Relaxed structures from a DFT study of the etch step (*O)SiF3 + HCl(g) → *OH + SiClF3(g) (HCl breaking the last Si-O back bond; once the site has reacted with 2 HF) on α-cristobalite SiO2(101) with 4.9 F per nm²

They can include metastable forms, forms that only their symmetry keeps from distorting, and reference structures, such as a clean host or a free molecule. Many lattices were held, and may come from another functional. Learned potentials proposed many of the starting structures, and made any amorphous part.

A slab (1 Cl, 10 F, 11 H, 56 O and 32 Si atoms), relaxed in r2SCAN+rVV10 with the first 40 atoms held:
110
Lattice="12.8567 0 0 -2.0524 12.6918 0 0 0 25" pbc="T T F"
H 7.08 2.814 6
H 3.353 5.987 6
H -0.375 9.16 6
H 8.755 12.333 6
H 1.73 0.184 6.474
H 10.859 3.357 6.474
H 7.132 6.53 6.474
H 3.405 9.703 6.474
O 5.86 1.102 7.332
O 2.133 4.275 7.332
O 11.262 7.448 7.332
O 7.535 10.621 7.332
Si 6.589 2.542 7.355
Si 2.862 5.715 7.355
Si -0.866 8.888 7.355
Si 8.264 12.061 7.355
Si 2.254 0.295 7.843
O 9.267 0.518 7.774
Si 11.383 3.467 7.843
O 5.539 3.691 7.774
Si 7.656 6.64 7.843
O 1.812 6.864 7.774
Si 3.929 9.813 7.843
O 10.941 10.037 7.774
O 0 2.816 7.898
O 9.129 5.989 7.898
O 5.402 9.162 7.898
O 1.675 12.335 7.898
Si 5.232 0.017 8.345
O 2.383 1.84 8.29
Si 1.505 3.19 8.345
O 11.512 5.013 8.29
Si 10.634 6.363 8.345
O 7.785 8.186 8.29
Si 6.907 9.536 8.345
O 4.058 11.358 8.29
O 7.806 2.577 8.414
O 4.078 5.75 8.414
O 0.351 8.923 8.414
O 9.481 12.096 8.414
Si 5.378 4.891 8.848
Si 1.65 8.065 8.845
Si 10.779 11.238 8.844
Si 9.097 1.713 8.853
O 10.407 2.667 8.87
O 6.682 5.847 8.866
O 2.954 9.021 8.868
O -0.774 12.195 8.868
O 5.253 0.658 9.825
O 1.555 3.847 9.819
O 10.681 7.007 9.827
O 6.909 10.197 9.826
O 8.88 1.113 10.347
O 5.197 4.294 10.337
O 1.462 7.466 10.33
O 10.587 10.63 10.325
O 5.842 8.263 11.213
Si 4.756 0.342 11.328
Si 1.103 3.531 11.334
O 9.491 5.208 11.274
Si 10.181 6.665 11.323
Si 6.436 9.769 11.304
O 2.019 11.567 11.31
O 0.509 2.034 11.351
O 11.161 0.652 11.581
Si 9.672 1.25 11.748
O 3.666 1.431 11.808
O 7.353 3.75 11.798
Si 5.864 4.37 11.813
O -0.008 4.603 11.797
O 3.606 6.94 11.803
Si 2.123 7.583 11.802
O 9.095 7.754 11.801
O -0.124 10.083 11.795
Si -1.607 10.721 11.797
O 5.274 10.79 11.82
H 4.739 12.629 12.127
Si 12.606 0.933 12.236
O 9.758 2.789 12.217
Si 5.119 7.258 12.246
O 2.361 3.65 12.333
Si 8.849 4.114 12.267
O 5.963 5.899 12.321
O 11.426 6.718 12.349
O 2.263 9.126 12.262
O 7.677 9.862 12.331
Si 1.365 10.463 12.279
O -1.463 12.26 12.271
O 6.006 0.463 12.355
H 4.999 10.629 12.733
Si 3.57 2.696 12.809
O 4.939 3.528 12.819
Si -0.15 5.858 12.807
O 1.177 6.769 12.818
Si 8.965 9.011 12.806
O 10.312 9.886 12.798
O 8.926 0.392 12.905
F 12.423 1.48 13.701
F 8.858 4.7 13.725
F 5.12 7.965 13.659
F 1.334 11.036 13.745
H 6.295 1.336 13.937
F 8.622 11.67 14.233
F 3.275 2.182 14.259
F -0.378 5.334 14.266
F 8.72 8.505 14.268
Si 7.254 12.44 14.33
F 6.121 11.414 14.687
Cl 6.672 1.898 15.045
F 9.501 0.799 15.463

A slab (1 Cl, 10 F, 11 H, 56 O and 32 Si atoms), relaxed in r2SCAN+rVV10 with the first 40 atoms held:
110
Lattice="12.8567 0 0 -2.0524 12.6918 0 0 0 25" pbc="T T F"
H 7.08 2.814 6
H 3.353 5.987 6
H -0.375 9.16 6
H 8.755 12.333 6
H 1.73 0.184 6.474
H 10.859 3.357 6.474
H 7.132 6.53 6.474
H 3.405 9.703 6.474
O 5.86 1.102 7.332
O 2.133 4.275 7.332
O 11.262 7.448 7.332
O 7.535 10.621 7.332
Si 6.589 2.542 7.355
Si 2.862 5.715 7.355
Si -0.866 8.888 7.355
Si 8.264 12.061 7.355
Si 2.254 0.295 7.843
O 9.267 0.518 7.774
Si 11.383 3.467 7.843
O 5.539 3.691 7.774
Si 7.656 6.64 7.843
O 1.812 6.864 7.774
Si 3.929 9.813 7.843
O 10.941 10.037 7.774
O 0 2.816 7.898
O 9.129 5.989 7.898
O 5.402 9.162 7.898
O 1.675 12.335 7.898
Si 5.232 0.017 8.345
O 2.383 1.84 8.29
Si 1.505 3.19 8.345
O 11.512 5.013 8.29
Si 10.634 6.363 8.345
O 7.785 8.186 8.29
Si 6.907 9.536 8.345
O 4.058 11.358 8.29
O 7.806 2.577 8.414
O 4.078 5.75 8.414
O 0.351 8.923 8.414
O 9.481 12.096 8.414
Si 5.378 4.89 8.846
Si 1.65 8.065 8.843
Si 10.779 11.238 8.846
Si 9.103 1.714 8.853
O 10.407 2.673 8.866
O 6.682 5.846 8.866
O 2.955 9.019 8.868
O -0.774 12.193 8.868
O 5.238 0.679 9.814
O 1.547 3.808 9.838
O 10.687 7.012 9.825
O 6.886 10.193 9.831
O 8.91 1.108 10.336
O 5.192 4.289 10.334
O 1.463 7.455 10.324
O 10.577 10.636 10.33
O 5.888 8.228 11.206
O 1.97 11.532 11.196
Si 4.742 0.29 11.301
O 0.327 2.033 11.323
Si 1.046 3.478 11.336
O 9.446 5.251 11.268
Si 10.189 6.68 11.323
Si 6.459 9.743 11.317
O 11.034 0.564 11.84
Si 9.572 1.253 11.811
O 3.682 1.378 11.832
O 7.338 3.727 11.81
Si 5.847 4.351 11.812
O -0.011 4.603 11.797
O 3.617 6.952 11.796
Si 2.127 7.578 11.794
O 9.129 7.785 11.815
O -0.149 10.085 11.807
Si -1.619 10.749 11.804
O 5.294 10.693 11.955
H 4.527 12.163 12.044
O 9.779 2.826 12.155
Si 8.842 4.123 12.241
Si 5.134 7.25 12.244
O 2.244 9.123 12.246
Si 1.357 10.463 12.232
O 6.018 0.242 12.296
Si 12.531 0.931 12.302
O 5.953 5.876 12.333
O 7.699 9.867 12.336
O -1.479 12.29 12.263
O 2.295 3.525 12.359
O 11.431 6.711 12.351
Si 3.559 2.641 12.824
O 4.913 3.507 12.813
Si -0.141 5.854 12.806
O 1.191 6.756 12.814
Si 8.984 9.034 12.821
O 10.307 9.938 12.834
O 8.651 0.537 12.923
H 7.701 0.745 12.898
H 5.404 10.737 12.92
F 8.841 4.681 13.715
F 5.148 7.952 13.658
F 1.378 11.092 13.676
F 12.53 1.512 13.765
F 3.318 2.146 14.292
F -0.369 5.337 14.269
F 8.726 8.535 14.287
F 8.494 11.668 14.535
F 6.005 11.058 14.695
Si 7.243 11.653 15.48
Cl 8.889 0.769 16.207
F 7.54 10.655 16.646

A slab (1 Cl, 10 F, 11 H, 56 O and 32 Si atoms), relaxed in r2SCAN+rVV10 with the first 40 atoms held:
110
Lattice="12.8567 0 0 -2.0524 12.6918 0 0 0 25" pbc="T T F"
H 7.08 2.814 6
H 3.353 5.987 6
H -0.375 9.16 6
H 8.755 12.333 6
H 1.73 0.184 6.474
H 10.859 3.357 6.474
H 7.132 6.53 6.474
H 3.405 9.703 6.474
O 5.86 1.102 7.332
O 2.133 4.275 7.332
O 11.262 7.448 7.332
O 7.535 10.621 7.332
Si 6.589 2.542 7.355
Si 2.862 5.715 7.355
Si -0.866 8.888 7.355
Si 8.264 12.061 7.355
Si 2.254 0.295 7.843
O 9.267 0.518 7.774
Si 11.383 3.467 7.843
O 5.539 3.691 7.774
Si 7.656 6.64 7.843
O 1.812 6.864 7.774
Si 3.929 9.813 7.843
O 10.941 10.037 7.774
O 0 2.816 7.898
O 9.129 5.989 7.898
O 5.402 9.162 7.898
O 1.675 12.335 7.898
Si 5.232 0.017 8.345
O 2.383 1.84 8.29
Si 1.505 3.19 8.345
O 11.512 5.013 8.29
Si 10.634 6.363 8.345
O 7.785 8.186 8.29
Si 6.907 9.536 8.345
O 4.058 11.358 8.29
O 7.806 2.577 8.414
O 4.078 5.75 8.414
O 0.351 8.923 8.414
O 9.481 12.096 8.414
Si 9.098 1.714 8.848
Si 5.377 4.892 8.845
Si 1.651 8.065 8.845
Si 10.779 11.238 8.845
O 10.406 2.669 8.871
O 6.684 5.842 8.868
O 2.954 9.02 8.866
O -0.775 12.197 8.868
O 5.255 0.656 9.832
O 1.547 3.857 9.817
O 10.66 7.002 9.831
O 6.958 10.172 9.824
O 8.876 1.11 10.336
O 5.178 4.292 10.334
O 1.459 7.465 10.33
O 10.591 10.642 10.331
Si 4.697 0.364 11.314
Si 1.049 3.586 11.323
O 9.432 5.281 11.349
Si 10.135 6.737 11.334
O 5.804 8.321 11.267
Si 6.361 9.846 11.295
O 1.899 11.622 11.295
O 0.422 2.103 11.356
O 11.117 0.659 11.649
O 3.606 1.492 11.74
O 5.108 10.764 11.667
Si 9.622 1.257 11.756
O 7.318 3.767 11.818
Si 5.836 4.401 11.808
O -0.042 4.687 11.759
O 3.581 6.97 11.842
Si 2.103 7.618 11.807
O 9.073 7.872 11.762
Si -1.644 10.772 11.818
O -0.181 10.094 11.883
H 5.11 11.703 11.902
O 9.712 2.804 12.21
O 2.227 9.167 12.237
O -1.462 12.324 12.245
O 5.975 0.437 12.308
Si 12.573 0.976 12.253
O 2.3 3.694 12.344
Si 8.811 4.136 12.29
O 5.939 5.929 12.3
Si 5.096 7.3 12.285
O 7.594 9.977 12.347
Si 1.328 10.494 12.289
O 11.38 6.791 12.363
Si 3.527 2.742 12.753
O 4.903 3.559 12.824
Si -0.191 5.924 12.794
O 1.138 6.826 12.828
Si 8.884 9.113 12.786
O 10.214 10.018 12.826
O 8.837 0.382 12.872
H 5.841 0.392 13.272
F 12.441 1.514 13.728
F 5.109 7.913 13.734
F 8.805 4.653 13.776
F 1.358 11.082 13.753
F 3.253 2.188 14.213
F -0.422 5.36 14.24
F 8.645 8.557 14.234
Si 7.048 12.456 14.329
F 8.491 11.85 14.441
F 5.982 11.347 14.608
F 8.961 0.874 15.423
H 4.505 1.107 15.371
Cl 5.57 0.394 15.485

A slab (1 Cl, 10 F, 11 H, 56 O and 32 Si atoms), relaxed in r2SCAN+rVV10 with the first 40 atoms held:
110
Lattice="12.8567 0 0 -2.0524 12.6918 0 0 0 25" pbc="T T F"
H 7.08 2.814 6
H 3.353 5.987 6
H -0.375 9.16 6
H 8.755 12.333 6
H 1.73 0.184 6.474
H 10.859 3.357 6.474
H 7.132 6.53 6.474
H 3.405 9.703 6.474
O 5.86 1.102 7.332
O 2.133 4.275 7.332
O 11.262 7.448 7.332
O 7.535 10.621 7.332
Si 6.589 2.542 7.355
Si 2.862 5.715 7.355
Si -0.866 8.888 7.355
Si 8.264 12.061 7.355
Si 2.254 0.295 7.843
O 9.267 0.518 7.774
Si 11.383 3.467 7.843
O 5.539 3.691 7.774
Si 7.656 6.64 7.843
O 1.812 6.864 7.774
Si 3.929 9.813 7.843
O 10.941 10.037 7.774
O 0 2.816 7.898
O 9.129 5.989 7.898
O 5.402 9.162 7.898
O 1.675 12.335 7.898
Si 5.232 0.017 8.345
O 2.383 1.84 8.29
Si 1.505 3.19 8.345
O 11.512 5.013 8.29
Si 10.634 6.363 8.345
O 7.785 8.186 8.29
Si 6.907 9.536 8.345
O 4.058 11.358 8.29
O 7.806 2.577 8.414
O 4.078 5.75 8.414
O 0.351 8.923 8.414
O 9.481 12.096 8.414
Si 5.378 4.891 8.847
Si 1.651 8.066 8.843
Si 10.78 11.239 8.842
Si 9.097 1.712 8.854
O 10.406 2.667 8.869
O 6.681 5.848 8.866
O 2.955 9.023 8.872
O -0.774 12.195 8.868
O 5.253 0.652 9.83
O 1.549 3.853 9.818
O 10.666 7.007 9.828
O 6.931 10.176 9.828
O 8.877 1.11 10.344
O 5.19 4.29 10.333
O 1.464 7.468 10.33
O 10.592 10.63 10.322
Si 4.738 0.39 11.338
Si 1.063 3.583 11.331
O 9.416 5.276 11.315
Si 10.13 6.723 11.326
O 5.745 8.319 11.252
Si 6.374 9.813 11.298
O 1.996 11.612 11.346
O 0.424 2.105 11.364
O 11.127 0.654 11.635
O 5.178 10.838 11.727
Si 9.639 1.268 11.76
O 3.643 1.498 11.76
O 7.324 3.752 11.822
Si 5.844 4.388 11.812
O -0.015 4.702 11.761
Si 2.105 7.614 11.807
O 9.066 7.858 11.755
O -0.149 10.098 11.837
Si -1.627 10.761 11.801
O 3.57 6.937 11.857
H 4.325 10.403 11.856
O 9.744 2.821 12.185
O 2.289 9.181 12.202
O -1.451 12.311 12.226
Si 12.581 0.965 12.25
O 2.309 3.683 12.35
Si 8.819 4.135 12.284
O 5.964 5.927 12.286
Si 5.089 7.267 12.283
O 7.597 9.938 12.339
Si 1.342 10.491 12.297
H 4.657 12.6 12.284
O 5.954 0.513 12.399
O 11.365 6.774 12.365
Si 3.532 2.735 12.797
O 4.891 3.585 12.824
Si -0.192 5.929 12.8
O 1.113 6.876 12.834
Si 8.904 9.095 12.786
O 10.245 9.983 12.804
O 8.866 0.427 12.911
F 12.443 1.477 13.732
F 5.106 7.918 13.716
F 8.839 4.682 13.756
F 1.335 11.012 13.78
H 6.265 1.431 13.983
F 3.253 2.181 14.235
F -0.407 5.368 14.246
F 8.668 8.547 14.235
F 8.53 11.721 14.29
Si 7.218 12.587 14.381
F 6.062 11.686 14.917
Cl 6.698 2.041 15.043
F 9.612 1.06 15.361

A slab (1 Cl, 10 F, 11 H, 56 O and 32 Si atoms), relaxed in r2SCAN+rVV10 with the first 40 atoms held:
110
Lattice="12.8567 0 0 -2.0524 12.6918 0 0 0 25" pbc="T T F"
H 7.08 2.814 6
H 3.353 5.987 6
H -0.375 9.16 6
H 8.755 12.333 6
H 1.73 0.184 6.474
H 10.859 3.357 6.474
H 7.132 6.53 6.474
H 3.405 9.703 6.474
O 5.86 1.102 7.332
O 2.133 4.275 7.332
O 11.262 7.448 7.332
O 7.535 10.621 7.332
Si 6.589 2.542 7.355
Si 2.862 5.715 7.355
Si -0.866 8.888 7.355
Si 8.264 12.061 7.355
Si 2.254 0.295 7.843
O 9.267 0.518 7.774
Si 11.383 3.467 7.843
O 5.539 3.691 7.774
Si 7.656 6.64 7.843
O 1.812 6.864 7.774
Si 3.929 9.813 7.843
O 10.941 10.037 7.774
O 0 2.816 7.898
O 9.129 5.989 7.898
O 5.402 9.162 7.898
O 1.675 12.335 7.898
Si 5.232 0.017 8.345
O 2.383 1.84 8.29
Si 1.505 3.19 8.345
O 11.512 5.013 8.29
Si 10.634 6.363 8.345
O 7.785 8.186 8.29
Si 6.907 9.536 8.345
O 4.058 11.358 8.29
O 7.806 2.577 8.414
O 4.078 5.75 8.414
O 0.351 8.923 8.414
O 9.481 12.096 8.414
Si 9.1 1.716 8.846
Si 5.377 4.891 8.847
Si 1.651 8.065 8.844
Si 10.78 11.238 8.845
O 10.406 2.671 8.87
O 6.683 5.844 8.867
O 2.956 9.019 8.867
O -0.775 12.196 8.867
O 5.254 0.657 9.826
O 1.549 3.847 9.821
O 10.662 6.995 9.833
O 6.934 10.181 9.826
O 8.891 1.118 10.339
O 5.181 4.295 10.335
O 1.456 7.471 10.331
O 10.591 10.64 10.331
Si 4.702 0.386 11.322
O 0.324 2.132 11.333
Si 1.033 3.582 11.324
Si 10.14 6.76 11.34
O 5.822 8.301 11.265
Si 6.385 9.822 11.296
O 1.933 11.623 11.315
O 9.383 5.332 11.381
O 3.583 1.492 11.717
O -0.034 4.719 11.74
O 5.196 10.864 11.651
O 11.074 0.628 11.765
Si 9.607 1.288 11.773
O 7.301 3.754 11.837
Si 5.81 4.382 11.823
O 3.582 6.973 11.832
Si 2.105 7.626 11.806
O 9.106 7.926 11.751
Si -1.635 10.8 11.813
O -0.177 10.111 11.879
H 6.768 0.263 12.151
O 9.734 2.849 12.173
O 2.245 9.179 12.226
O -1.447 12.357 12.208
Si 12.561 0.991 12.275
Si 8.792 4.149 12.288
O 5.935 5.914 12.318
Si 5.097 7.282 12.279
Si 1.332 10.505 12.297
O 5.88 0.542 12.411
O 2.261 3.646 12.367
O 11.381 6.801 12.371
O 7.589 9.967 12.371
H 4.838 10.803 12.546
Si 3.503 2.701 12.784
O 4.859 3.564 12.824
Si -0.184 5.935 12.794
O 1.139 6.849 12.835
Si 8.909 9.14 12.801
O 10.211 10.083 12.841
O 8.705 0.512 12.875
F 5.102 7.947 13.709
F 12.503 1.521 13.756
F 8.788 4.625 13.796
F 1.355 11.051 13.773
F 3.242 2.132 14.221
F -0.418 5.359 14.233
F 8.687 8.561 14.241
Si 6.732 12.55 14.339
F 5.657 11.407 14.427
F 8.151 11.943 14.602
F 8.474 0.925 15.433
H 8.188 4.227 15.832
Cl 7.801 3.948 17.019

A slab (1 Cl, 10 F, 11 H, 56 O and 32 Si atoms), relaxed in r2SCAN+rVV10 with the first 40 atoms held:
110
Lattice="12.8567 0 0 -2.0524 12.6918 0 0 0 25" pbc="T T F"
H 7.08 2.814 6
H 3.353 5.987 6
H -0.375 9.16 6
H 8.755 12.333 6
H 1.73 0.184 6.474
H 10.859 3.357 6.474
H 7.132 6.53 6.474
H 3.405 9.703 6.474
O 5.86 1.102 7.332
O 2.133 4.275 7.332
O 11.262 7.448 7.332
O 7.535 10.621 7.332
Si 6.589 2.542 7.355
Si 2.862 5.715 7.355
Si -0.866 8.888 7.355
Si 8.264 12.061 7.355
Si 2.254 0.295 7.843
O 9.267 0.518 7.774
Si 11.383 3.467 7.843
O 5.539 3.691 7.774
Si 7.656 6.64 7.843
O 1.812 6.864 7.774
Si 3.929 9.813 7.843
O 10.941 10.037 7.774
O 0 2.816 7.898
O 9.129 5.989 7.898
O 5.402 9.162 7.898
O 1.675 12.335 7.898
Si 5.232 0.017 8.345
O 2.383 1.84 8.29
Si 1.505 3.19 8.345
O 11.512 5.013 8.29
Si 10.634 6.363 8.345
O 7.785 8.186 8.29
Si 6.907 9.536 8.345
O 4.058 11.358 8.29
O 7.806 2.577 8.414
O 4.078 5.75 8.414
O 0.351 8.923 8.414
O 9.481 12.096 8.414
Si 1.65 8.065 8.843
Si 10.78 11.238 8.845
Si 9.098 1.713 8.852
O 10.407 2.667 8.87
Si 5.377 4.889 8.851
O 6.682 5.846 8.866
O 2.955 9.02 8.868
O -0.775 12.196 8.868
O 5.25 0.668 9.821
O 1.548 3.852 9.817
O 10.683 7.013 9.825
O 6.91 10.193 9.826
O 8.883 1.114 10.346
O 5.198 4.293 10.343
O 1.459 7.465 10.328
O 10.591 10.635 10.329
O 5.869 8.252 11.23
Si 4.743 0.342 11.319
Si 1.098 3.541 11.332
O 9.484 5.229 11.278
Si 10.184 6.684 11.323
Si 6.437 9.769 11.305
O 2.004 11.569 11.282
O 0.483 2.052 11.353
O 11.144 0.649 11.625
Si 9.656 1.255 11.757
O 3.65 1.423 11.812
O 7.351 3.755 11.812
Si 5.856 4.361 11.824
O -0.004 4.619 11.802
O 3.609 6.949 11.791
Si 2.126 7.589 11.797
O 9.105 7.782 11.798
O -0.129 10.089 11.815
Si -1.607 10.739 11.804
O 5.257 10.777 11.8
H 4.738 12.654 12.115
O 9.754 2.799 12.212
O 2.267 9.135 12.248
O 5.99 0.459 12.349
Si 12.599 0.947 12.251
O 2.369 3.659 12.316
Si 8.849 4.127 12.265
O 5.946 5.888 12.343
O 11.428 6.733 12.349
Si 5.12 7.257 12.254
O 7.678 9.89 12.331
Si 1.369 10.47 12.271
O -1.458 12.28 12.267
H 4.986 10.627 12.717
Si 3.56 2.692 12.81
O 4.947 3.501 12.832
Si -0.147 5.875 12.81
O 1.182 6.783 12.821
Si 8.963 9.036 12.806
O 10.302 9.922 12.812
O 8.87 0.41 12.897
F 12.445 1.501 13.716
F 8.865 4.705 13.727
F 5.107 7.968 13.664
F 1.37 11.054 13.733
H 5.917 0.738 14.156
F 3.226 2.198 14.257
F -0.38 5.355 14.269
F 8.713 8.523 14.266
F 8.603 11.793 14.285
Si 7.165 12.425 14.316
F 6.123 11.279 14.569
Cl 5.986 0.89 15.442
F 9.203 0.773 15.475

A slab (7 F, 11 H, 56 O and 31 Si atoms), relaxed in r2SCAN+rVV10 with the first 40 atoms held:
105
Lattice="12.8567 0 0 -2.0524 12.6918 0 0 0 25" pbc="T T F"
H 7.08 2.814 6
H 3.353 5.987 6
H -0.375 9.16 6
H 8.755 12.333 6
H 1.73 0.184 6.474
H 10.859 3.357 6.474
H 7.132 6.53 6.474
H 3.405 9.703 6.474
O 5.86 1.102 7.332
O 2.133 4.275 7.332
O 11.262 7.448 7.332
O 7.535 10.621 7.332
Si 6.589 2.542 7.355
Si 2.862 5.715 7.355
Si -0.866 8.888 7.355
Si 8.264 12.061 7.355
Si 2.254 0.294 7.843
O 9.266 0.518 7.774
Si 11.383 3.467 7.843
O 5.539 3.691 7.774
Si 7.656 6.64 7.843
O 1.812 6.864 7.774
Si 3.929 9.813 7.843
O 10.942 10.037 7.774
O 0 2.816 7.898
O 9.129 5.989 7.898
O 5.402 9.162 7.898
O 1.675 12.335 7.898
Si 5.232 0.017 8.345
O 2.383 1.84 8.29
Si 1.505 3.19 8.345
O 11.512 5.013 8.29
Si 10.634 6.363 8.345
O 7.785 8.186 8.29
Si 6.907 9.536 8.345
O 4.058 11.358 8.29
O 7.806 2.577 8.414
O 4.078 5.75 8.414
O 0.351 8.923 8.414
O 9.48 12.096 8.414
Si 9.102 1.718 8.844
Si 5.377 4.893 8.845
Si 1.651 8.066 8.844
Si 10.78 11.239 8.845
O 10.408 2.672 8.868
O 6.683 5.844 8.868
O 2.957 9.017 8.868
O -0.775 12.195 8.867
O 5.269 0.642 9.838
O 1.53 3.831 9.828
O 10.661 7.005 9.829
O 6.951 10.158 9.831
O 8.899 1.131 10.337
O 5.17 4.301 10.331
O 1.443 7.474 10.33
O 10.579 10.649 10.332
Si 4.654 0.393 11.313
O 0.18 2.174 11.327
Si 0.957 3.592 11.314
O 9.274 5.396 11.342
Si 10.08 6.797 11.318
O 5.729 8.353 11.28
Si 6.327 9.866 11.29
O 1.831 11.658 11.306
O 5.156 10.943 11.519
O 3.546 1.546 11.62
O -0.076 4.772 11.693
O 9.071 7.997 11.694
Si 9.517 1.357 11.805
Si 5.761 4.413 11.832
Si 2.049 7.655 11.819
Si -1.696 10.84 11.829
O 7.246 3.773 11.896
O 3.519 6.993 11.896
O 10.959 0.649 11.952
O -0.246 10.143 11.956
O 9.709 2.93 12.143
O 2.183 9.212 12.22
O -1.522 12.405 12.197
Si 12.483 1.034 12.316
Si 8.745 4.213 12.289
O 5.883 5.95 12.31
Si 5.043 7.319 12.302
Si 1.277 10.539 12.314
H 6.681 0.655 12.4
O 2.163 3.621 12.386
O 11.292 6.805 12.386
O 7.5 9.982 12.404
H 4.869 11.22 12.394
O 5.737 0.447 12.503
Si 3.444 2.703 12.74
O 8.431 0.681 12.818
O 4.779 3.601 12.812
Si -0.25 5.959 12.775
O 1.052 6.9 12.836
Si 8.842 9.172 12.779
O 10.118 10.151 12.846
F 5.081 7.953 13.746
H 8.609 0.713 13.762
F 12.545 1.572 13.795
F 8.786 4.7 13.787
F 1.349 11.089 13.788
F 3.222 2.073 14.161
F -0.46 5.343 14.203
F 8.657 8.541 14.206
